Relaxed crystal structures

SrRu2Si (I4/mmm), relaxed in r2SCAN:
{"group": "I4/mmm", "cell": {"a": 6.191, "c": 8.221}, "sites": [["Sr", "4e", 0, 0, 0.3196], ["Ru", "8i", 0.2767, 0, 0], ["Si", "4d", 0, 0.5, 0.25]]}

SrRu2Si (Cmcm), relaxed in r2SCAN:
{"group": "Cmcm", "cell": {"a": 3.973, "b": 20.663, "c": 3.999}, "sites": [["Sr", "4c", 0, 0.3277, 0.25], ["Ru", "4c", 0, 0.9586, 0.25], ["Ru", "4c", 0, 0.5388, 0.25], ["Si", "4c", 0, 0.1102, 0.25]]}

SrRu2Si (Cmcm), relaxed in r2SCAN:
{"group": "Cmcm", "cell": {"a": 4.437, "b": 16.295, "c": 4.226}, "sites": [["Sr", "4c", 0, 0.1028, 0.25], ["Ru", "4c", 0, 0.4692, 0.25], ["Ru", "4c", 0, 0.7505, 0.25], ["Si", "4c", 0, 0.3161, 0.25]]}

SrRu2Si (Pnma), relaxed in r2SCAN:
{"group": "Pnma", "cell": {"a": 7.591, "b": 6.678, "c": 5.819}, "sites": [["Sr", "4c", 0.0303, 0.25, 0.1263], ["Ru", "8d", 0.1648, 0.061, 0.6012], ["Si", "4c", 0.3869, 0.25, 0.8642]]}

CaRu2Si (Pnma), relaxed in r2SCAN:
{"group": "Pnma", "cell": {"a": 7.233, "b": 6.696, "c": 5.44}, "sites": [["Ca", "4c", 0.027, 0.25, 0.1262], ["Ru", "8d", 0.1797, 0.0505, 0.6099], ["Si", "4c", 0.3955, 0.25, 0.869]]}

SrRu2Si (P21/m), relaxed in r2SCAN:
{"group": "P2_1/m", "cell": {"a": 4.401, "b": 4.244, "c": 96.448, "beta": 90.04}, "sites": [["Ru", "2e", 0.1716, 0.25, 0.0001], ["Ru", "2e", 0.6713, 0.25, 0.0145], ["Ru", "2e", 0.1707, 0.25, 0.0288], ["Ru", "2e", 0.6715, 0.25, 0.0431], ["Ru", "2e", 0.1778, 0.25, 0.057], ["Ru", "2e", 0.7227, 0.25, 0.0733], ["Ru", "2e", 0.6707, 0.25, 0.9855], ["Ru", "2e", 0.1706, 0.25, 0.9711], ["Ru", "2e", 0.6689, 0.25, 0.9571], ["Ru", "2e", 0.1797, 0.25, 0.9425], ["Ru", "2e", 0.7052, 0.25, 0.9272], ["Ru", "2e", 0.7436, 0.25, 0.1579], ["Ru", "2e", 0.7447, 0.25, 0.2433], ["Ru", "2e", 0.7462, 0.25, 0.3289], ["Ru", "2e", 0.748, 0.25, 0.4146], ["Ru", "2e", 0.75, 0.25, 0.5002], ["Ru", "2e", 0.752, 0.25, 0.5859], ["Ru", "2e", 0.7538, 0.25, 0.6715], ["Ru", "2e", 0.7553, 0.25, 0.7571], ["Ru", "2e", 0.7563, 0.25, 0.8425], ["Si", "2e", 0.2322, 0.25, 0.0855], ["Si", "2e", 0.2438, 0.25, 0.1683], ["Si", "2e", 0.2448, 0.25, 0.2537], ["Si", "2e", 0.2464, 0.25, 0.3393], ["Si", "2e", 0.2482, 0.25, 0.4249], ["Si", "2e", 0.2502, 0.25, 0.5106], ["Si", "2e", 0.2522, 0.25, 0.5962], ["Si", "2e", 0.254, 0.25, 0.6819], ["Si", "2e", 0.2555, 0.25, 0.7675], ["Si", "2e", 0.2565, 0.25, 0.8529], ["Sr", "2e", 0.2434, 0.25, 0.1328], ["Sr", "2e", 0.2443, 0.25, 0.2182], ["Sr", "2e", 0.2458, 0.25, 0.3038], ["Sr", "2e", 0.2476, 0.25, 0.3894], ["Sr", "2e", 0.2496, 0.25, 0.4751], ["Sr", "2e", 0.2516, 0.25, 0.5607], ["Sr", "2e", 0.2534, 0.25, 0.6464], ["Sr", "2e", 0.2549, 0.25, 0.732], ["Sr", "2e", 0.2559, 0.25, 0.8175], ["Sr", "2e", 0.2512, 0.25, 0.9016]]}

SrRu4Si2 (Cmmm), relaxed in r2SCAN:
{"group": "Cmmm", "cell": {"a": 4.016, "b": 14.278, "c": 3.987}, "sites": [["Sr", "2a", 0, 0, 0], ["Ru", "4j", 0, 0.1903, 0.5], ["Ru", "4i", 0, 0.3062, 0], ["Si", "4j", 0, 0.4071, 0.5]]}

SrRu2Si (P21/m), relaxed in r2SCAN:
{"group": "P2_1/m", "cell": {"a": 8.314, "b": 4.27, "c": 51.666, "beta": 90.77}, "sites": [["Ru", "2e", -0.0163, 0.25, 0.9244], ["Ru", "2e", 0.3368, 0.25, 0.9244], ["Ru", "2e", 0.6604, 0.25, 0.9276], ["Ru", "2e", 0.1625, 0.25, 0.9692], ["Ru", "2e", 0.4998, 0.25, 0.9703], ["Ru", "2e", 0.83, 0.25, 0.9703], ["Ru", "2e", 0.0046, 0.25, 0.015], ["Ru", "2e", 0.3336, 0.25, 0.015], ["Ru", "2e", 0.666, 0.25, 0.0153], ["Ru", "2e", 0.1738, 0.25, 0.0597], ["Ru", "2e", 0.5029, 0.25, 0.0597], ["Ru", "2e", 0.8388, 0.25, 0.0591], ["Ru", "2e", 0.3544, 0.25, 0.2516], ["Ru", "2e", 0.8544, 0.25, 0.2514], ["Ru", "2e", 0.3681, 0.25, 0.417], ["Ru", "2e", 0.8681, 0.25, 0.417], ["Ru", "2e", 0.3818, 0.25, 0.5821], ["Ru", "2e", 0.8818, 0.25, 0.5821], ["Ru", "2e", 0.3952, 0.25, 0.7476], ["Ru", "2e", 0.8959, 0.25, 0.7476], ["Si", "2e", -0.0069, 0.25, 0.0988], ["Si", "2e", 0.6905, 0.25, 0.0987], ["Si", "2e", 0.1056, 0.25, 0.2724], ["Si", "2e", 0.6066, 0.25, 0.2724], ["Si", "2e", 0.1199, 0.25, 0.4378], ["Si", "2e", 0.6198, 0.25, 0.4378], ["Si", "2e", 0.1336, 0.25, 0.603], ["Si", "2e", 0.6336, 0.25, 0.603], ["Si", "2e", 0.1473, 0.25, 0.7686], ["Si", "2e", 0.6473, 0.25, 0.7681], ["Sr", "2e", 0.1014, 0.25, 0.2035], ["Sr", "2e", 0.5993, 0.25, 0.2036], ["Sr", "2e", 0.1141, 0.25, 0.3691], ["Sr", "2e", 0.6141, 0.25, 0.3691], ["Sr", "2e", 0.1278, 0.25, 0.5343], ["Sr", "2e", 0.6278, 0.25, 0.5343], ["Sr", "2e", 0.1416, 0.25, 0.6998], ["Sr", "2e", 0.6416, 0.25, 0.6998], ["Sr", "2e", 0.1556, 0.25, 0.8639], ["Sr", "2e", 0.6561, 0.75, 0.8806]]}

SrRu2Si (Pmma), relaxed in r2SCAN:
{"group": "Pmma", "cell": {"a": 5.429, "b": 4.224, "c": 7.066}, "sites": [["Sr", "2f", 0.25, 0.5, 0.6638], ["Ru", "2a", 0, 0, 0], ["Ru", "2f", 0.25, 0.5, 0.1122], ["Si", "2e", 0.25, 0, 0.2941]]}

CaRu2Si (Pmma), relaxed in r2SCAN:
{"group": "Pmma", "cell": {"a": 5.288, "b": 4.199, "c": 6.667}, "sites": [["Ca", "2f", 0.25, 0.5, 0.6692], ["Ru", "2a", 0, 0, 0], ["Ru", "2f", 0.25, 0.5, 0.1333], ["Si", "2e", 0.25, 0, 0.318]]}

SrRu2Si (P21/m), relaxed in r2SCAN:
{"group": "P2_1/m", "cell": {"a": 4.394, "b": 4.244, "c": 94.971, "beta": 90.39}, "sites": [["Ru", "2e", 0.1717, 0.25, 0], ["Ru", "2e", 0.6733, 0.25, 0.0147], ["Ru", "2e", 0.173, 0.25, 0.0291], ["Ru", "2e", 0.6761, 0.25, 0.0432], ["Ru", "2e", 0.1963, 0.25, 0.0594], ["Ru", "2e", 0.6648, 0.25, 0.0725], ["Ru", "2e", 0.6693, 0.25, 0.9852], ["Ru", "2e", 0.1661, 0.25, 0.9708], ["Ru", "2e", 0.6669, 0.25, 0.9556], ["Ru", "2e", 0.1699, 0.25, 0.9416], ["Ru", "2e", 0.1908, 0.25, 0.1111], ["Ru", "2e", 0.2036, 0.25, 0.1959], ["Ru", "2e", 0.2162, 0.25, 0.2823], ["Ru", "2e", 0.2294, 0.25, 0.3692], ["Ru", "2e", 0.2431, 0.25, 0.4563], ["Ru", "2e", 0.2569, 0.25, 0.5433], ["Ru", "2e", 0.2705, 0.25, 0.6303], ["Ru", "2e", 0.2838, 0.25, 0.7172], ["Ru", "2e", 0.2963, 0.25, 0.8036], ["Ru", "2e", 0.307, 0.25, 0.8886], ["Si", "2e", 0.6896, 0.25, 0.0996], ["Si", "2e", 0.7021, 0.25, 0.1853], ["Si", "2e", 0.7146, 0.25, 0.2718], ["Si", "2e", 0.7279, 0.25, 0.3587], ["Si", "2e", 0.7415, 0.25, 0.4457], ["Si", "2e", 0.7553, 0.25, 0.5328], ["Si", "2e", 0.769, 0.25, 0.6198], ["Si", "2e", 0.7822, 0.25, 0.7067], ["Si", "2e", 0.7948, 0.25, 0.793], ["Si", "2e", 0.8057, 0.25, 0.878], ["Sr", "2e", 0.6968, 0.25, 0.1361], ["Sr", "2e", 0.7073, 0.25, 0.2214], ["Sr", "2e", 0.7199, 0.25, 0.3079], ["Sr", "2e", 0.7332, 0.25, 0.3948], ["Sr", "2e", 0.7469, 0.25, 0.4818], ["Sr", "2e", 0.7607, 0.25, 0.5689], ["Sr", "2e", 0.7743, 0.25, 0.6559], ["Sr", "2e", 0.7875, 0.25, 0.7427], ["Sr", "2e", 0.7999, 0.25, 0.8291], ["Sr", "2e", 0.7966, 0.25, 0.9139]]}

SrRu2Si (P21/m), relaxed in r2SCAN:
{"group": "P2_1/m", "cell": {"a": 4.368, "b": 4.235, "c": 56.911, "beta": 90.66}, "sites": [["Sr", "2e", 0.2043, 0.25, 0.1791], ["Sr", "2e", 0.2241, 0.25, 0.3235], ["Sr", "2e", 0.2455, 0.25, 0.4694], ["Sr", "2e", 0.2671, 0.25, 0.6156], ["Sr", "2e", 0.2885, 0.25, 0.7614], ["Sr", "2e", 0.2957, 0.25, 0.9047], ["Ru", "2e", 0.1664, 0.25, 0.0724], ["Ru", "2e", 0.1701, 0.25, 0.9744], ["Ru", "2e", 0.1724, 0.25, 0.023], ["Ru", "2e", 0.6681, 0.25, 0.0001], ["Ru", "2e", 0.6716, 0.25, 0.951], ["Ru", "2e", 0.6967, 0.25, 0.0507], ["Ru", "2e", 0.695, 0.25, 0.1371], ["Ru", "2e", 0.7176, 0.25, 0.2807], ["Ru", "2e", 0.7392, 0.25, 0.4266], ["Ru", "2e", 0.7608, 0.25, 0.5727], ["Ru", "2e", 0.7823, 0.25, 0.7186], ["Ru", "2e", 0.803, 0.25, 0.8624], ["Si", "2e", 0.1925, 0.25, 0.1178], ["Si", "2e", 0.215, 0.25, 0.263], ["Si", "2e", 0.2365, 0.25, 0.4089], ["Si", "2e", 0.2581, 0.25, 0.5551], ["Si", "2e", 0.2796, 0.25, 0.7009], ["Si", "2e", 0.3004, 0.25, 0.8447]]}

SrRu2Si (P21/m), relaxed in r2SCAN:
{"group": "P2_1/m", "cell": {"a": 4.304, "b": 4.26, "c": 17.49, "beta": 87.79}, "sites": [["Ru", "2e", 0.8048, 0.25, 0.0015], ["Ru", "2e", 0.3284, 0.25, 0.0677], ["Ru", "2e", 0.7857, 0.25, 0.2823], ["Ru", "2e", 0.7175, 0.25, 0.717], ["Si", "2e", 0.2955, 0.25, 0.2178], ["Si", "2e", 0.2265, 0.25, 0.6574], ["Sr", "2e", 0.262, 0.25, 0.4155], ["Sr", "2e", 0.2092, 0.25, 0.8531]]}
